Relaxed surfaces of TaNb (Pm-3m)

Miller indices refer to the conventional cell with roughly a = 3.3 Å. A slab's termination, or an adsorbate's site, needn't be the most stable one. Unless it was free, the lattice is the bulk crystal's, which may come from another functional.

A (110) slab with H added as an adsorbate (HNb8Ta8), relaxed in r2SCAN with the first 8 atoms held:
17
Lattice="3.3048 4.6737 0 -3.3048 4.6737 0 0 0 21.9106" pbc="T T F"
Nb -1.652 2.337 6.278
Nb 1.652 2.337 6.278
Ta 0 0 6.351
Ta 0 4.674 6.351
Ta 0 2.337 8.531
Nb -1.652 4.674 8.54
Nb 1.652 4.674 8.54
Ta 0 7.011 8.531
Ta 0 0.004 10.868
Nb -1.651 2.338 10.881
Nb 1.651 2.338 10.881
Ta 0 4.676 10.907
Ta 0 7.053 13.041
Ta 0 2.318 13.07
Nb -1.643 4.67 13.184
Nb 1.643 4.67 13.184
H 0 3.993 14.211

A (110) slab with H added as an adsorbate (HNb8Ta8), relaxed in r2SCAN with the first 8 atoms held:
17
Lattice="3.3048 4.6737 0 -3.3048 4.6737 0 0 0 21.9106" pbc="T T F"
Nb -1.652 2.337 6.278
Nb 1.652 2.337 6.278
Ta 0 0 6.351
Ta 0 4.674 6.351
Ta 0 2.337 8.531
Nb -1.652 4.674 8.54
Nb 1.652 4.674 8.54
Ta 0 7.011 8.531
Nb 1.652 2.338 10.843
Ta -3.302 4.673 10.899
Ta -0.003 4.673 10.899
Nb 1.652 7.008 10.896
Ta -0.027 2.347 13.103
Nb 1.652 4.618 13.138
Nb -1.652 4.706 13.144
Ta 0.027 7.021 13.103
H -1.652 2.91 14.195

A (110) slab with H added as an adsorbate (HNb8Ta8), relaxed in r2SCAN with the first 8 atoms held:
17
Lattice="3.3048 4.6737 0 -3.3048 4.6737 0 0 0 21.9106" pbc="T T F"
Nb -1.652 2.337 6.278
Nb 1.652 2.337 6.278
Ta 0 0 6.351
Ta 0 4.674 6.351
Ta 0 2.337 8.531
Nb -1.652 4.674 8.54
Nb 1.652 4.674 8.54
Ta 0 7.011 8.531
Nb 1.652 2.337 10.827
Ta 0 0 10.908
Nb -1.652 2.337 10.9
Ta 0 4.674 10.908
Ta 0.016 2.337 13.09
Ta -0.016 7.011 13.09
Nb -1.652 4.69 13.157
Nb 1.652 4.657 13.157
H -1.652 2.337 14.21

A (110) slab with CH3 added as an adsorbate (CH3Nb8Ta8), relaxed in r2SCAN with the first 8 atoms held:
20
Lattice="3.3048 4.6737 0 -3.3048 4.6737 0 0 0 21.9106" pbc="T T F"
Nb -1.652 2.337 6.278
Nb 1.652 2.337 6.278
Ta 0 0 6.351
Ta 0 4.674 6.351
Ta 0 2.337 8.531
Nb -1.652 4.674 8.54
Nb 1.652 4.674 8.54
Ta 0 7.011 8.531
Ta 0 0.005 10.92
Nb -1.653 2.337 10.874
Nb 1.653 2.337 10.874
Ta 0 4.671 10.865
Ta 0 6.972 12.987
Ta 0 2.367 13.113
Nb -1.647 4.681 13.211
Nb 1.647 4.681 13.211
C 0 0.728 14.889
H -2.438 4.872 15.346
H 2.438 4.872 15.346
H 0 1.711 15.4

A (110) slab with CH3 added as an adsorbate (CH3Nb8Ta8), relaxed in r2SCAN with the first 8 atoms held:
20
Lattice="3.3048 4.6737 0 -3.3048 4.6737 0 0 0 21.9106" pbc="T T F"
Nb -1.652 2.337 6.278
Nb 1.652 2.337 6.278
Ta 0 0 6.351
Ta 0 4.674 6.351
Ta 0 2.337 8.531
Nb -1.652 4.674 8.54
Nb 1.652 4.674 8.54
Ta 0 7.011 8.531
Nb 1.652 2.342 10.84
Ta -0.002 0.004 10.898
Nb -1.653 2.344 10.908
Ta 0.002 4.678 10.898
Ta -0.01 2.35 13.121
Nb 1.652 4.615 13.101
Ta 0.009 7.023 13.121
Nb -1.652 4.724 13.172
C -1.651 2.848 14.832
H -0.787 2.309 15.284
H 0.793 6.975 15.283
H -1.66 3.822 15.359
